Relaxed structures from a DFT study of As on Ru's site in Ru (P63/mmc)

They can include metastable forms and reference structures, such as a clean host or a free molecule. Learned potentials proposed many of the starting structures, and made any amorphous part.

A periodic cell (AsRu215), relaxed in r2SCAN:
216
Lattice="12.1703 -7.0265 0 0 -14.0531 0 0 0 -17.0541" pbc="T T T"
Ru 8.11 -17.174 -15.988
Ru 10.792 -17.155 -15.988
Ru 4.055 -14.833 -15.988
Ru 6.761 -14.833 -15.988
Ru 9.475 -14.848 -15.988
As 0 -12.492 -15.988
Ru 2.735 -12.479 -15.988
Ru 5.392 -12.492 -15.988
Ru 8.114 -12.492 -15.988
Ru 10.818 -12.492 -15.988
Ru 1.378 -10.129 -15.988
Ru 4.06 -10.148 -15.988
Ru 6.762 -10.149 -15.988
Ru 9.474 -10.135 -15.988
Ru 0 -7.809 -15.988
Ru 2.696 -7.822 -15.988
Ru 5.41 -7.807 -15.988
Ru 8.115 -7.806 -15.988
Ru 10.813 -7.84 -15.988
Ru 1.352 -5.466 -15.988
Ru 4.057 -5.465 -15.988
Ru 6.778 -5.466 -15.988
Ru 9.435 -5.453 -15.988
Ru 0 -3.127 -15.988
Ru 2.697 -3.108 -15.988
Ru 5.408 -3.123 -15.988
Ru 1.357 -0.813 -15.988
Ru 9.462 -17.955 -13.85
Ru 5.408 -15.614 -13.857
Ru 8.112 -15.614 -13.854
Ru 10.816 -15.612 -13.851
Ru 4.06 -13.272 -13.851
Ru 6.763 -13.271 -13.858
Ru 9.464 -13.272 -13.858
Ru 2.708 -10.928 -13.85
Ru 5.41 -10.93 -13.854
Ru 8.114 -10.932 -13.858
Ru 10.818 -10.932 -13.854
Ru 1.354 -8.585 -13.851
Ru 4.058 -8.587 -13.854
Ru 6.762 -8.587 -13.857
Ru 9.464 -8.591 -13.851
Ru 0 -6.247 -13.857
Ru 2.706 -6.245 -13.858
Ru 5.408 -6.244 -13.858
Ru 8.11 -6.246 -13.851
Ru 1.352 -3.905 -13.854
Ru 4.056 -3.905 -13.858
Ru 6.76 -3.903 -13.854
Ru 0 -1.565 -13.85
Ru 2.706 -1.564 -13.851
Ru 1.357 -13.275 -13.831
Ru 0 -10.924 -13.831
Ru 10.813 -6.249 -13.831
Ru 8.114 -17.176 -11.725
Ru 10.815 -17.173 -11.718
Ru 4.057 -14.834 -11.724
Ru 6.76 -14.834 -11.725
Ru 9.465 -14.832 -11.723
Ru 0 -12.492 -11.733
Ru 2.708 -12.491 -11.718
Ru 5.411 -12.492 -11.723
Ru 8.114 -12.492 -11.726
Ru 10.819 -12.493 -11.725
Ru 9.465 -10.151 -11.723
Ru 1.355 -10.147 -11.718
Ru 4.056 -10.15 -11.725
Ru 6.762 -10.148 -11.725
Ru 0 -7.807 -11.724
Ru 2.705 -7.805 -11.723
Ru 5.41 -7.807 -11.725
Ru 8.114 -7.807 -11.724
Ru 10.817 -7.811 -11.718
Ru 1.352 -5.466 -11.725
Ru 4.057 -5.465 -11.726
Ru 6.759 -5.465 -11.723
Ru 9.462 -5.464 -11.718
Ru 0 -3.122 -11.725
Ru 2.706 -3.124 -11.723
Ru 5.408 -3.122 -11.725
Ru 1.353 -0.785 -11.718
Ru 9.467 -17.957 -9.598
Ru 5.409 -15.614 -9.592
Ru 8.113 -15.615 -9.593
Ru 10.816 -15.614 -9.59
Ru 1.352 -13.272 -9.593
Ru 4.059 -13.271 -9.59
Ru 6.762 -13.273 -9.592
Ru 9.466 -13.271 -9.592
Ru 0 -10.93 -9.593
Ru 2.703 -10.931 -9.598
Ru 5.409 -10.93 -9.593
Ru 8.112 -10.93 -9.592
Ru 10.818 -10.93 -9.593
Ru 1.354 -8.587 -9.59
Ru 4.057 -8.588 -9.593
Ru 6.761 -8.588 -9.592
Ru 9.466 -8.59 -9.59
Ru 0 -6.246 -9.592
Ru 2.704 -6.245 -9.592
Ru 5.408 -6.247 -9.592
Ru 8.112 -6.245 -9.59
Ru 10.818 -6.246 -9.593
Ru 1.352 -3.904 -9.593
Ru 4.058 -3.904 -9.592
Ru 6.761 -3.903 -9.593
Ru 0 -1.56 -9.598
Ru 2.704 -1.564 -9.59
Ru 8.116 -17.177 -7.461
Ru 10.817 -17.176 -7.461
Ru 4.058 -14.834 -7.461
Ru 6.761 -14.835 -7.461
Ru 9.466 -14.834 -7.461
Ru 0 -12.492 -7.461
Ru 2.705 -12.491 -7.461
Ru 5.409 -12.492 -7.461
Ru 8.114 -12.492 -7.461
Ru 10.819 -12.491 -7.461
Ru 4.055 -10.151 -7.461
Ru 1.353 -10.15 -7.461
Ru 6.761 -10.149 -7.461
Ru 9.465 -10.149 -7.461
Ru 0 -7.806 -7.461
Ru 2.704 -7.807 -7.461
Ru 5.409 -7.808 -7.461
Ru 8.113 -7.808 -7.461
Ru 10.819 -7.808 -7.461
Ru 1.351 -5.465 -7.461
Ru 4.057 -5.465 -7.461
Ru 6.761 -5.465 -7.461
Ru 9.466 -5.464 -7.461
Ru 0 -3.12 -7.461
Ru 2.705 -3.123 -7.461
Ru 5.41 -3.122 -7.461
Ru 1.352 -0.781 -7.461
Ru 9.467 -17.957 -5.324
Ru 5.409 -15.614 -5.33
Ru 8.113 -15.615 -5.329
Ru 10.816 -15.614 -5.332
Ru 1.352 -13.272 -5.329
Ru 4.059 -13.271 -5.332
Ru 6.762 -13.273 -5.33
Ru 9.466 -13.271 -5.33
Ru 0 -10.93 -5.329
Ru 2.703 -10.931 -5.324
Ru 5.409 -10.93 -5.329
Ru 8.112 -10.93 -5.33
Ru 10.818 -10.93 -5.329
Ru 1.354 -8.587 -5.332
Ru 4.057 -8.588 -5.329
Ru 6.761 -8.588 -5.33
Ru 9.466 -8.59 -5.332
Ru 0 -6.246 -5.33
Ru 2.704 -6.245 -5.33
Ru 5.408 -6.247 -5.33
Ru 8.112 -6.245 -5.332
Ru 10.818 -6.246 -5.329
Ru 1.352 -3.904 -5.329
Ru 4.058 -3.904 -5.33
Ru 6.761 -3.903 -5.329
Ru 0 -1.56 -5.324
Ru 2.704 -1.564 -5.332
Ru 8.114 -17.176 -3.197
Ru 10.815 -17.173 -3.204
Ru 4.057 -14.834 -3.198
Ru 6.76 -14.834 -3.197
Ru 9.465 -14.832 -3.199
Ru 0 -12.492 -3.189
Ru 2.708 -12.491 -3.204
Ru 5.411 -12.492 -3.199
Ru 8.114 -12.492 -3.196
Ru 10.819 -12.493 -3.197
Ru 9.465 -10.151 -3.199
Ru 1.355 -10.147 -3.204
Ru 4.056 -10.15 -3.197
Ru 6.762 -10.148 -3.197
Ru 0 -7.807 -3.198
Ru 2.705 -7.805 -3.199
Ru 5.41 -7.807 -3.197
Ru 8.114 -7.807 -3.198
Ru 10.817 -7.811 -3.204
Ru 1.352 -5.466 -3.197
Ru 4.057 -5.465 -3.196
Ru 6.759 -5.465 -3.199
Ru 9.462 -5.464 -3.204
Ru 0 -3.122 -3.197
Ru 2.706 -3.124 -3.199
Ru 5.408 -3.122 -3.197
Ru 1.353 -0.785 -3.204
Ru 9.462 -17.955 -1.072
Ru 5.408 -15.614 -1.066
Ru 8.112 -15.614 -1.069
Ru 10.816 -15.612 -1.071
Ru 1.357 -13.275 -1.091
Ru 4.06 -13.272 -1.071
Ru 6.763 -13.271 -1.064
Ru 9.464 -13.272 -1.064
Ru 0 -10.924 -1.091
Ru 2.708 -10.928 -1.072
Ru 5.41 -10.93 -1.069
Ru 8.114 -10.932 -1.064
Ru 10.818 -10.932 -1.069
Ru 1.354 -8.585 -1.071
Ru 4.058 -8.587 -1.069
Ru 6.762 -8.587 -1.066
Ru 9.464 -8.591 -1.071
Ru 0 -6.247 -1.066
Ru 2.706 -6.245 -1.064
Ru 5.408 -6.244 -1.064
Ru 8.11 -6.246 -1.071
Ru 10.813 -6.249 -1.091
Ru 1.352 -3.905 -1.069
Ru 4.056 -3.905 -1.064
Ru 6.76 -3.903 -1.069
Ru 0 -1.565 -1.072
Ru 2.706 -1.564 -1.071
